Relaxed structures from a DFT study of Sc in place of Al at the 180° domain wall on (10-10) in wurtzite AlN

They can include metastable forms and reference structures, such as a clean host or a free molecule. Learned potentials proposed many of the starting structures, and made any amorphous part.

The defect with the wall at one place (Al215N216Sc), relaxed in r2SCAN+rVV10:
432
Lattice="14.9181 0 0 0 12.4148 0 -0.0006 1.5534 24.2525" pbc="T T T"
N 2.712 2.243 0.938
Al 4.632 2.243 0.944
N 7.684 2.243 0.938
Al 9.604 2.243 0.944
N 12.656 2.243 0.939
Al 14.576 2.243 0.944
N 2.712 5.347 0.937
Al 4.632 5.346 0.943
N 7.684 5.346 0.937
Al 9.603 5.347 0.943
N 12.656 5.347 0.937
Al 14.576 5.347 0.942
N 2.712 8.45 0.937
Al 4.632 8.45 0.944
Al 14.577 8.45 0.943
N 7.684 8.45 0.938
Al 9.604 8.45 0.944
N 12.656 8.45 0.938
N 2.712 11.554 0.938
Al 4.632 11.554 0.944
N 7.684 11.554 0.938
Al 9.604 11.554 0.944
N 12.657 11.554 0.939
Al 14.577 11.554 0.944
N 0.242 0.691 1.809
Al 2.129 0.691 1.799
N 5.215 0.691 1.811
Al 7.102 0.691 1.8
N 10.187 0.691 1.811
Al 12.075 0.691 1.8
N 0.242 3.796 1.808
Al 2.13 3.795 1.798
N 5.215 3.795 1.811
Al 7.102 3.795 1.799
N 10.186 3.795 1.81
Al 12.074 3.795 1.799
N 0.242 6.897 1.808
Al 2.13 6.898 1.798
N 5.215 6.898 1.811
Al 7.102 6.898 1.799
N 10.186 6.898 1.81
Al 12.074 6.898 1.799
N 0.242 10.002 1.809
Al 2.129 10.002 1.799
N 5.215 10.002 1.811
Al 7.102 10.002 1.799
N 10.187 10.002 1.811
Al 12.075 10.002 1.8
N 2.721 0.692 3.598
Al 4.617 0.691 3.606
N 7.694 0.692 3.598
Al 9.59 0.691 3.606
N 12.666 0.691 3.6
Al 14.563 0.692 3.604
N 2.722 3.796 3.597
Al 4.618 3.795 3.606
N 7.694 3.796 3.598
Al 9.589 3.796 3.606
N 12.666 3.796 3.597
Al 14.562 3.798 3.601
N 2.722 6.897 3.597
Al 4.618 6.898 3.606
N 7.694 6.898 3.598
Al 9.589 6.898 3.606
N 12.665 6.897 3.597
Al 14.562 6.896 3.601
N 2.721 10.002 3.598
Al 4.617 10.002 3.606
N 7.694 10.002 3.598
Al 9.59 10.002 3.606
N 12.666 10.002 3.6
Al 14.563 10.001 3.604
N 0.235 2.248 4.484
Al 2.132 2.245 4.484
N 5.209 2.243 4.493
Al 7.104 2.244 4.486
N 10.179 2.244 4.494
Al 12.075 2.244 4.485
N 0.234 5.347 4.493
Al 2.131 5.347 4.486
N 5.207 5.347 4.495
Al 7.104 5.347 4.488
N 10.179 5.347 4.495
Al 12.076 5.347 4.487
N 0.235 8.445 4.484
Al 2.132 8.448 4.484
N 5.209 8.45 4.493
Al 7.104 8.45 4.486
N 10.179 8.449 4.494
Al 12.075 8.449 4.485
N 0.234 11.554 4.489
Al 2.131 11.554 4.484
N 5.209 11.554 4.493
Al 7.103 11.554 4.485
N 10.181 11.554 4.493
Al 12.078 11.554 4.489
N 2.734 2.248 6.278
Al 4.62 2.245 6.292
N 7.699 2.246 6.282
Al 9.586 2.246 6.292
N 12.672 2.245 6.28
Al 14.561 2.25 6.279
N 2.728 5.347 6.282
Al 4.615 5.347 6.294
N 7.7 5.347 6.283
Al 9.588 5.347 6.295
N 12.673 5.347 6.282
Al 14.561 5.347 6.292
N 2.734 8.446 6.278
Al 4.62 8.448 6.292
N 7.699 8.448 6.282
Al 9.586 8.448 6.292
N 12.672 8.449 6.28
Al 14.561 8.443 6.279
N 2.736 11.554 6.277
Al 4.623 11.554 6.293
N 7.698 11.554 6.28
Al 9.584 11.554 6.289
N 12.672 11.554 6.288
Al 14.563 11.554 6.29
N 0.239 0.704 7.12
Al 2.155 0.694 7.138
Al 7.122 0.692 7.149
Al 12.08 0.695 7.147
Al 2.146 3.795 7.15
Al 2.146 6.899 7.15
N 0.24 9.989 7.12
Al 2.155 10 7.138
Al 7.122 10.001 7.149
Al 12.08 9.998 7.147
N 5.202 0.693 7.156
N 10.16 0.692 7.152
N 0.225 3.795 7.155
N 5.197 3.796 7.158
Al 7.117 3.796 7.152
N 10.169 3.795 7.157
Al 12.09 3.796 7.151
N 0.225 6.898 7.155
N 5.197 6.897 7.158
Al 7.117 6.897 7.152
N 10.169 6.898 7.157
Al 12.09 6.898 7.151
N 5.202 10 7.156
N 10.16 10.002 7.152
Al 0.318 0.708 8.987
N 2.242 0.692 9.021
Al 5.307 0.694 9.034
N 7.226 0.692 9.028
Al 10.253 0.698 9.032
N 12.164 0.707 9.025
Al 0.322 3.796 9.033
N 2.242 3.794 9.03
Al 5.295 3.796 9.036
N 7.213 3.797 9.03
Al 10.268 3.797 9.036
N 12.188 3.798 9.029
Al 0.321 6.898 9.033
N 2.242 6.9 9.03
Al 5.295 6.898 9.036
N 7.213 6.897 9.03
Al 10.268 6.897 9.036
N 12.188 6.896 9.029
Al 0.318 9.986 8.987
N 2.242 10.002 9.021
Al 5.307 10 9.034
N 7.226 10.002 9.028
Al 10.253 9.996 9.032
N 12.164 9.987 9.025
N 14.602 11.554 9.728
Al 12.741 11.554 9.848
Al 2.825 2.241 9.893
N 4.715 2.242 9.906
Al 7.796 2.247 9.894
N 9.679 2.249 9.905
Al 12.762 2.245 9.896
N 14.656 2.241 9.905
Al 2.824 5.347 9.894
N 4.712 5.347 9.906
Al 7.795 5.347 9.895
N 9.683 5.347 9.906
Al 12.768 5.347 9.896
N 14.658 5.347 9.904
Al 7.796 8.447 9.894
N 9.679 8.445 9.905
Al 12.762 8.449 9.896
Al 2.825 8.453 9.893
N 4.715 8.452 9.906
N 14.655 8.453 9.905
Al 2.847 11.554 9.876
N 4.732 11.554 9.893
Al 7.799 11.554 9.899
N 9.693 11.554 9.91
N 2.234 2.246 11.694
Al 5.319 2.247 11.701
N 7.213 2.244 11.695
Al 0.337 2.283 11.709
Al 10.273 2.25 11.698
N 12.162 2.258 11.691
Al 0.342 5.347 11.699
N 2.237 5.347 11.693
Al 5.31 5.347 11.7
N 7.205 5.347 11.694
Al 10.28 5.347 11.701
N 12.173 5.347 11.694
Al 0.337 8.412 11.708
N 2.234 8.448 11.694
Al 5.319 8.447 11.701
Al 10.273 8.444 11.698
N 12.162 8.436 11.691
N 7.213 8.45 11.695
Sc 0.268 11.554 11.69
N 2.337 11.554 11.692
Al 5.301 11.554 11.701
N 7.204 11.554 11.695
Al 10.307 11.555 11.7
N 12.234 11.555 11.694
Al 2.823 3.797 12.591
N 4.722 3.796 12.593
Al 7.791 3.797 12.592
N 9.688 3.798 12.596
Al 12.763 3.802 12.592
N 14.662 3.821 12.597
Al 2.823 6.897 12.591
N 4.722 6.898 12.593
Al 7.792 6.897 12.592
N 9.688 6.896 12.596
Al 12.763 6.892 12.592
N 14.662 6.874 12.597
Al 2.844 9.991 12.597
N 4.738 9.993 12.598
Al 7.796 10.006 12.589
N 9.703 10.006 12.591
Al 12.741 9.966 12.614
Al 2.844 13.117 12.597
N 4.738 13.116 12.598
Al 7.796 13.103 12.589
N 9.703 13.103 12.591
Al 12.741 13.143 12.614
N 14.616 0.827 12.675
N 14.616 9.867 12.674
Al 0.332 3.8 14.392
N 2.233 3.796 14.385
Al 5.308 3.796 14.387
N 7.204 3.796 14.385
Al 10.28 3.796 14.387
N 12.178 3.796 14.387
Al 0.332 6.895 14.392
N 2.232 6.899 14.385
Al 5.308 6.898 14.387
N 7.205 6.898 14.385
Al 10.28 6.898 14.387
N 12.178 6.899 14.387
Al 0.334 9.974 14.422
N 2.234 10 14.388
Al 5.316 10.001 14.389
N 7.213 10.002 14.386
Al 10.272 10.002 14.394
N 12.163 10 14.403
Al 0.334 13.135 14.422
N 2.234 13.11 14.388
Al 5.316 13.109 14.389
N 7.213 13.107 14.386
Al 10.272 13.107 14.394
N 12.163 13.11 14.403
Al 2.824 2.247 15.285
N 4.721 2.245 15.284
Al 7.793 2.246 15.283
N 9.689 2.247 15.285
Al 12.765 2.248 15.291
N 14.662 2.263 15.314
Al 2.82 5.347 15.282
N 4.718 5.347 15.282
Al 7.794 5.347 15.282
N 9.692 5.347 15.283
Al 12.767 5.347 15.285
N 14.664 5.347 15.291
Al 2.824 8.448 15.285
N 4.721 8.45 15.284
Al 7.793 8.448 15.283
N 9.689 8.447 15.285
Al 12.765 8.446 15.291
N 14.663 8.432 15.314
Al 2.823 11.555 15.281
N 4.722 11.555 15.28
Al 7.794 11.555 15.284
N 9.688 11.555 15.287
Al 12.762 11.555 15.285
N 14.664 11.555 15.283
N 2.235 2.245 17.078
Al 5.308 2.244 17.076
N 7.205 2.244 17.075
Al 10.279 2.245 17.077
N 12.175 2.246 17.081
Al 0.337 2.252 17.093
Al 0.334 5.348 17.081
N 2.233 5.348 17.076
Al 5.307 5.347 17.074
N 7.205 5.347 17.073
Al 10.28 5.348 17.076
N 12.178 5.348 17.077
Al 0.337 8.444 17.093
N 2.235 8.45 17.078
Al 10.279 8.45 17.077
N 12.175 8.449 17.081
Al 5.308 8.45 17.076
N 7.205 8.451 17.075
Al 0.334 11.555 17.079
N 2.233 11.555 17.074
Al 5.307 11.555 17.074
N 7.204 11.555 17.075
Al 10.28 11.555 17.077
N 12.179 11.555 17.079
Al 2.823 3.797 17.972
N 4.72 3.796 17.971
Al 7.794 3.796 17.969
N 9.691 3.796 17.971
Al 12.767 3.797 17.974
N 14.664 3.8 17.983
Al 2.823 6.898 17.972
N 4.72 6.898 17.971
Al 7.794 6.899 17.969
N 9.691 6.898 17.971
Al 12.767 6.898 17.974
N 14.664 6.895 17.983
Al 2.822 10.003 17.97
N 4.719 10.003 17.97
Al 7.794 10.003 17.969
N 9.691 10.003 17.971
Al 12.767 10.002 17.972
N 14.665 10.003 17.975
Al 2.822 13.107 17.97
N 4.719 13.107 17.97
Al 7.794 13.107 17.969
N 9.691 13.107 17.971
Al 12.767 13.108 17.972
N 14.665 13.107 17.975
Al 0.335 3.798 19.771
N 2.234 3.796 19.764
Al 5.307 3.796 19.764
N 7.205 3.796 19.762
Al 10.279 3.796 19.765
N 12.177 3.796 19.765
Al 0.334 6.897 19.771
N 2.234 6.899 19.764
Al 5.307 6.899 19.764
N 7.205 6.899 19.762
Al 10.278 6.899 19.765
N 12.177 6.899 19.765
Al 0.334 10.004 19.767
N 2.233 10.003 19.762
Al 5.307 10.003 19.763
N 7.205 10.003 19.761
Al 10.279 10.003 19.764
N 12.178 10.003 19.764
Al 0.334 13.106 19.767
N 2.233 13.107 19.762
Al 5.307 13.107 19.763
N 7.205 13.107 19.761
Al 10.279 13.107 19.764
N 12.178 13.107 19.764
Al 2.825 2.244 20.652
N 4.72 2.244 20.657
Al 7.797 2.244 20.651
N 9.692 2.244 20.658
Al 12.77 2.244 20.653
N 14.665 2.244 20.66
Al 2.826 5.348 20.654
N 4.72 5.348 20.658
Al 7.797 5.348 20.652
N 9.691 5.348 20.658
Al 12.769 5.348 20.655
N 14.664 5.348 20.664
Al 2.825 8.452 20.652
N 4.72 8.451 20.657
Al 7.797 8.451 20.651
N 9.692 8.451 20.657
Al 12.77 8.451 20.653
N 14.665 8.452 20.66
Al 2.825 11.555 20.652
N 4.72 11.555 20.657
Al 7.797 11.555 20.651
N 9.692 11.555 20.657
Al 12.77 11.555 20.653
N 14.665 11.555 20.66
N 2.226 2.244 22.446
N 7.199 2.244 22.445
N 12.171 2.244 22.447
N 2.227 5.348 22.447
N 7.199 5.348 22.445
N 12.17 5.348 22.448
N 2.226 8.452 22.445
N 7.199 8.452 22.445
N 12.171 8.452 22.446
N 2.226 11.555 22.445
N 7.199 11.555 22.445
N 12.171 11.555 22.446
Al 0.338 2.244 22.458
Al 5.311 2.244 22.455
Al 10.283 2.244 22.456
Al 0.339 5.348 22.459
Al 5.311 5.348 22.456
Al 10.283 5.348 22.456
Al 0.338 8.452 22.457
Al 5.311 8.452 22.455
Al 10.283 8.452 22.456
Al 0.338 11.555 22.457
Al 5.311 11.555 22.455
Al 10.283 11.555 22.456
Al 2.81 3.796 23.313
N 4.73 3.796 23.318
Al 7.782 3.796 23.312
N 9.701 3.796 23.319
Al 12.754 3.796 23.314
N 14.674 3.796 23.32
Al 2.81 6.9 23.312
N 4.73 6.9 23.318
Al 7.782 6.9 23.312
N 9.701 6.9 23.318
Al 12.754 6.9 23.313
N 14.674 6.9 23.318
Al 2.81 10.003 23.312
N 4.73 10.003 23.318
Al 7.782 10.004 23.312
N 9.702 10.004 23.318
Al 12.755 10.003 23.313
N 14.674 10.004 23.319
Al 2.81 13.107 23.313
N 4.73 13.107 23.318
Al 7.782 13.107 23.312
N 9.702 13.107 23.318
Al 12.755 13.107 23.313
N 14.674 13.107 23.319

The defect with the wall at one place (Al215N216Sc), relaxed in r2SCAN+rVV10:
432
Lattice="14.9181 0 0 0 12.4148 0 -0.0006 1.5534 24.2525" pbc="T T T"
N 2.713 2.243 0.937
Al 4.632 2.243 0.944
N 7.684 2.242 0.939
Al 9.604 2.243 0.944
N 12.657 2.243 0.938
Al 14.577 2.243 0.943
N 2.713 5.347 0.936
Al 4.633 5.346 0.943
N 7.684 5.346 0.939
Al 9.603 5.346 0.944
N 12.656 5.346 0.937
Al 14.576 5.347 0.94
N 2.713 8.45 0.937
Al 4.632 8.45 0.943
N 12.657 8.45 0.938
Al 14.577 8.45 0.942
N 7.684 8.45 0.939
Al 9.604 8.45 0.944
N 2.713 11.554 0.937
Al 4.632 11.554 0.944
N 7.684 11.554 0.939
Al 9.604 11.554 0.944
N 12.657 11.554 0.938
Al 14.577 11.554 0.942
N 0.243 0.691 1.807
Al 2.131 0.691 1.799
N 5.216 0.691 1.811
Al 7.103 0.691 1.801
N 10.188 0.691 1.812
Al 12.075 0.691 1.8
N 0.243 3.796 1.806
Al 2.131 3.795 1.798
N 5.216 3.795 1.811
Al 7.103 3.795 1.801
N 10.187 3.795 1.812
Al 12.074 3.795 1.799
N 0.243 6.897 1.806
Al 2.131 6.898 1.798
N 5.216 6.898 1.811
Al 7.103 6.898 1.801
N 10.187 6.898 1.812
Al 12.074 6.898 1.799
N 0.243 10.001 1.807
Al 2.131 10.002 1.799
N 5.216 10.002 1.811
Al 7.103 10.002 1.801
N 10.188 10.002 1.812
Al 12.075 10.002 1.8
N 2.723 0.692 3.597
Al 4.618 0.691 3.605
N 7.695 0.691 3.6
Al 9.59 0.691 3.606
N 12.667 0.692 3.598
Al 14.563 0.693 3.599
N 2.724 3.797 3.596
Al 4.618 3.795 3.605
N 7.695 3.795 3.6
Al 9.589 3.795 3.606
N 12.666 3.796 3.596
Al 14.562 3.798 3.597
N 2.724 6.897 3.596
Al 4.618 6.898 3.605
N 7.695 6.898 3.6
Al 9.589 6.898 3.606
N 12.666 6.897 3.596
Al 14.562 6.895 3.597
N 2.723 10.001 3.597
Al 4.618 10.002 3.605
N 7.695 10.002 3.6
Al 9.59 10.002 3.605
N 12.667 10.001 3.598
Al 14.563 10 3.599
N 0.237 2.249 4.48
Al 2.136 2.245 4.487
N 5.21 2.243 4.494
Al 7.108 2.243 4.493
N 10.18 2.243 4.495
Al 12.078 2.245 4.488
N 0.236 5.347 4.492
Al 2.135 5.347 4.49
N 5.209 5.347 4.496
Al 7.107 5.347 4.494
N 10.181 5.347 4.495
Al 12.079 5.347 4.491
N 0.237 8.444 4.48
Al 2.136 8.448 4.487
N 5.21 8.45 4.494
Al 12.078 8.449 4.488
Al 7.108 8.45 4.493
N 10.18 8.45 4.495
N 0.237 11.554 4.482
Al 2.136 11.554 4.488
N 5.209 11.554 4.495
Al 7.107 11.554 4.493
N 10.182 11.554 4.495
Al 12.081 11.554 4.49
N 2.727 2.248 6.279
Al 4.624 2.244 6.287
N 7.696 2.243 6.288
Al 9.594 2.243 6.29
N 12.666 2.247 6.281
Al 14.565 2.256 6.267
N 2.723 5.347 6.285
Al 4.621 5.347 6.29
N 7.695 5.347 6.288
Al 9.593 5.347 6.289
N 12.668 5.347 6.285
Al 14.567 5.347 6.286
N 2.727 8.446 6.279
Al 4.624 8.449 6.287
N 12.666 8.446 6.281
Al 14.565 8.438 6.267
N 7.696 8.45 6.288
Al 9.594 8.45 6.29
N 2.724 11.554 6.282
Al 4.623 11.554 6.289
N 7.697 11.554 6.287
Al 9.595 11.554 6.288
N 12.67 11.554 6.284
Al 14.571 11.554 6.275
N 0.24 0.709 7.138
N 0.24 9.984 7.138
Al 2.134 0.696 7.164
N 5.213 0.692 7.181
Al 7.108 0.69 7.178
N 10.182 0.69 7.184
Al 12.076 0.694 7.169
N 0.235 3.796 7.179
Al 2.133 3.795 7.174
N 5.209 3.795 7.183
Al 7.104 3.795 7.178
N 10.181 3.795 7.183
Al 12.076 3.796 7.176
N 0.236 6.897 7.179
Al 2.133 6.899 7.174
N 5.209 6.898 7.183
Al 7.104 6.899 7.178
N 10.181 6.898 7.183
Al 12.076 6.897 7.176
Al 2.134 9.997 7.164
N 5.213 10.002 7.181
Al 7.108 10.003 7.178
N 10.182 10.004 7.184
Al 12.076 10 7.169
Al 14.568 0.714 8.923
Al 14.568 9.979 8.923
N 2.737 0.702 8.957
Al 4.621 0.695 8.979
N 7.708 0.687 8.975
Al 9.596 0.688 8.986
N 12.678 0.701 8.962
N 2.731 3.795 8.969
Al 4.619 3.794 8.982
N 7.701 3.795 8.972
Al 9.587 3.796 8.98
N 12.674 3.797 8.971
Al 14.563 3.798 8.979
N 2.73 6.899 8.969
Al 4.619 6.9 8.982
N 7.701 6.899 8.972
Al 9.587 6.898 8.98
N 12.674 6.897 8.972
Al 14.563 6.896 8.979
N 2.737 9.992 8.957
Al 4.621 9.999 8.979
N 7.708 10.007 8.975
Al 9.597 10.005 8.986
N 12.678 9.993 8.962
N 0.256 11.554 9.67
N 0.224 2.242 9.845
Al 2.147 2.242 9.838
N 5.204 2.243 9.847
Al 7.124 2.242 9.841
N 10.166 2.244 9.844
Al 12.088 2.247 9.841
N 0.23 5.347 9.845
Al 2.151 5.347 9.838
N 5.197 5.347 9.847
Al 7.117 5.347 9.841
N 10.167 5.347 9.847
Al 12.087 5.347 9.843
N 10.167 8.45 9.844
Al 12.088 8.447 9.841
N 0.225 8.451 9.845
Al 2.147 8.451 9.838
N 5.204 8.45 9.847
Al 7.123 8.452 9.841
Al 2.159 11.554 9.807
N 5.197 11.554 9.842
Al 7.113 11.554 9.843
Al 12.117 11.554 9.826
N 10.202 11.554 9.857
Al 5.3 2.242 11.726
N 7.224 2.24 11.721
Al 0.325 2.29 11.734
N 2.243 2.251 11.717
Al 10.257 2.251 11.723
N 12.167 2.262 11.719
Al 0.333 5.347 11.724
N 2.252 5.347 11.717
Al 5.295 5.347 11.725
N 7.215 5.347 11.72
Al 10.262 5.347 11.726
N 12.178 5.347 11.72
Al 0.325 8.404 11.733
N 2.243 8.443 11.717
Al 10.257 8.443 11.723
N 12.168 8.432 11.719
Al 5.301 8.452 11.726
N 7.224 8.454 11.721
Sc 0.157 11.555 11.701
N 2.28 11.555 11.686
Al 5.279 11.554 11.723
N 7.209 11.554 11.72
Al 10.307 11.555 11.731
N 12.285 11.555 11.723
Al 2.829 3.797 12.586
N 4.717 3.795 12.595
Al 7.792 3.796 12.587
N 9.678 3.797 12.599
Al 12.768 3.805 12.588
N 14.654 3.826 12.601
Al 2.829 6.898 12.586
N 4.717 6.9 12.595
Al 7.792 6.898 12.587
N 9.678 6.897 12.599
Al 12.768 6.889 12.588
N 14.654 6.869 12.601
Al 12.743 9.949 12.625
Al 2.82 10.002 12.578
N 4.712 9.998 12.597
Al 7.802 10.009 12.582
N 9.701 10.009 12.595
Al 2.82 13.107 12.578
N 4.712 13.111 12.597
Al 7.802 13.1 12.582
N 9.701 13.1 12.595
Al 12.743 13.161 12.625
N 14.606 0.849 12.69
N 14.606 9.845 12.689
Al 0.334 3.8 14.397
N 2.232 3.796 14.384
Al 5.309 3.796 14.391
N 7.203 3.797 14.386
Al 10.28 3.796 14.392
N 12.177 3.796 14.388
Al 0.334 6.894 14.397
N 2.232 6.899 14.384
Al 5.309 6.898 14.391
N 7.203 6.898 14.386
Al 10.28 6.898 14.392
N 12.177 6.899 14.388
Al 0.336 9.972 14.429
N 2.231 10.001 14.385
Al 5.31 10.002 14.388
N 7.208 10.002 14.382
Al 10.27 10.001 14.403
N 12.158 9.998 14.411
Al 0.336 13.138 14.429
N 2.232 13.108 14.385
Al 5.31 13.107 14.388
N 7.208 13.107 14.382
Al 10.27 13.108 14.403
N 12.158 13.111 14.411
Al 2.821 2.245 15.281
N 4.719 2.244 15.282
Al 7.787 2.245 15.281
N 9.685 2.248 15.286
Al 12.764 2.251 15.295
N 14.661 2.265 15.319
Al 2.817 5.347 15.281
N 4.716 5.347 15.282
Al 7.791 5.347 15.28
N 9.69 5.347 15.283
Al 12.765 5.347 15.285
N 14.662 5.348 15.292
Al 2.821 8.45 15.281
Al 7.788 8.449 15.28
N 9.685 8.447 15.286
Al 12.764 8.444 15.295
N 14.661 8.43 15.318
N 4.719 8.451 15.282
Al 2.818 11.555 15.277
N 4.719 11.555 15.279
Al 7.786 11.555 15.282
N 9.682 11.555 15.288
Al 12.759 11.555 15.288
N 14.661 11.555 15.283
N 2.235 2.245 17.077
Al 5.305 2.244 17.075
N 7.203 2.244 17.074
Al 10.276 2.245 17.079
N 12.172 2.247 17.084
Al 0.337 2.252 17.096
Al 0.333 5.348 17.083
N 2.232 5.348 17.076
Al 5.306 5.348 17.075
N 7.204 5.348 17.073
Al 10.278 5.347 17.077
N 12.176 5.348 17.078
Al 0.337 8.443 17.095
N 2.234 8.45 17.077
Al 10.276 8.45 17.079
N 12.173 8.448 17.084
Al 5.306 8.451 17.075
N 7.203 8.451 17.074
Al 0.333 11.555 17.08
N 2.231 11.555 17.073
Al 5.305 11.555 17.073
N 7.201 11.555 17.074
Al 10.277 11.555 17.079
N 12.176 11.555 17.081
Al 2.822 3.797 17.971
N 4.719 3.796 17.97
Al 7.791 3.796 17.969
N 9.688 3.797 17.972
Al 12.765 3.798 17.976
N 14.663 3.801 17.984
Al 2.822 6.898 17.971
N 4.719 6.899 17.97
Al 7.791 6.899 17.969
N 9.689 6.898 17.972
Al 12.765 6.897 17.976
N 14.662 6.894 17.984
Al 2.821 10.003 17.969
N 4.718 10.003 17.969
Al 7.791 10.003 17.969
N 9.689 10.003 17.971
Al 12.765 10.002 17.973
N 14.663 10.003 17.975
Al 2.821 13.106 17.969
N 4.718 13.106 17.969
Al 7.791 13.107 17.969
N 9.689 13.107 17.972
Al 12.765 13.108 17.973
N 14.663 13.107 17.975
Al 0.334 3.798 19.772
N 2.233 3.796 19.764
Al 5.306 3.796 19.764
N 7.204 3.796 19.762
Al 10.277 3.796 19.765
N 12.176 3.797 19.767
Al 0.334 6.897 19.772
N 2.233 6.899 19.764
Al 5.306 6.899 19.763
N 7.204 6.899 19.762
Al 10.277 6.899 19.765
N 12.176 6.899 19.767
Al 0.333 10.004 19.767
N 2.232 10.004 19.762
Al 5.306 10.004 19.763
N 7.204 10.003 19.761
Al 10.278 10.003 19.765
N 12.176 10.003 19.765
Al 0.333 13.106 19.767
N 2.232 13.107 19.762
Al 5.305 13.107 19.763
N 7.204 13.107 19.761
Al 10.278 13.107 19.765
N 12.176 13.107 19.765
Al 2.824 2.244 20.652
N 4.719 2.244 20.657
Al 7.796 2.244 20.651
N 9.69 2.244 20.658
Al 12.769 2.244 20.654
N 14.664 2.244 20.66
Al 2.825 5.348 20.653
N 4.72 5.348 20.657
Al 7.796 5.348 20.652
N 9.69 5.348 20.659
Al 12.768 5.348 20.656
N 14.664 5.348 20.665
Al 2.824 8.452 20.651
N 4.719 8.452 20.657
Al 7.796 8.451 20.651
N 9.69 8.451 20.658
Al 12.769 8.451 20.654
N 14.664 8.452 20.66
Al 2.824 11.555 20.652
N 4.719 11.555 20.657
Al 7.796 11.555 20.651
N 9.691 11.555 20.658
Al 12.768 11.555 20.653
N 14.664 11.555 20.66
N 2.226 2.244 22.446
N 7.198 2.244 22.445
N 12.17 2.244 22.447
N 2.226 5.348 22.446
N 7.199 5.348 22.446
N 12.169 5.348 22.448
N 2.226 8.452 22.445
N 7.199 8.452 22.445
N 12.17 8.452 22.446
N 2.226 11.555 22.445
N 7.198 11.555 22.445
N 12.17 11.555 22.446
Al 0.338 2.244 22.457
Al 5.311 2.244 22.455
Al 10.282 2.244 22.456
Al 0.339 5.348 22.459
Al 5.311 5.348 22.456
Al 10.282 5.348 22.457
Al 0.338 8.452 22.456
Al 5.311 8.452 22.455
Al 10.282 8.451 22.456
Al 0.338 11.555 22.457
Al 5.311 11.555 22.455
Al 10.282 11.555 22.456
Al 2.81 3.796 23.313
N 4.73 3.796 23.318
Al 7.781 3.796 23.313
N 9.701 3.796 23.319
Al 12.754 3.796 23.314
N 14.674 3.796 23.319
Al 2.811 6.9 23.312
N 4.73 6.9 23.318
Al 7.781 6.9 23.313
N 9.701 6.9 23.319
Al 12.753 6.9 23.312
N 14.673 6.9 23.317
Al 2.81 10.003 23.312
N 4.73 10.003 23.318
Al 7.781 10.004 23.313
N 9.701 10.004 23.319
Al 12.754 10.003 23.313
N 14.674 10.003 23.318
Al 2.81 13.107 23.312
N 4.73 13.107 23.318
Al 7.782 13.107 23.313
N 9.701 13.107 23.319
Al 12.754 13.107 23.313
N 14.674 13.107 23.318
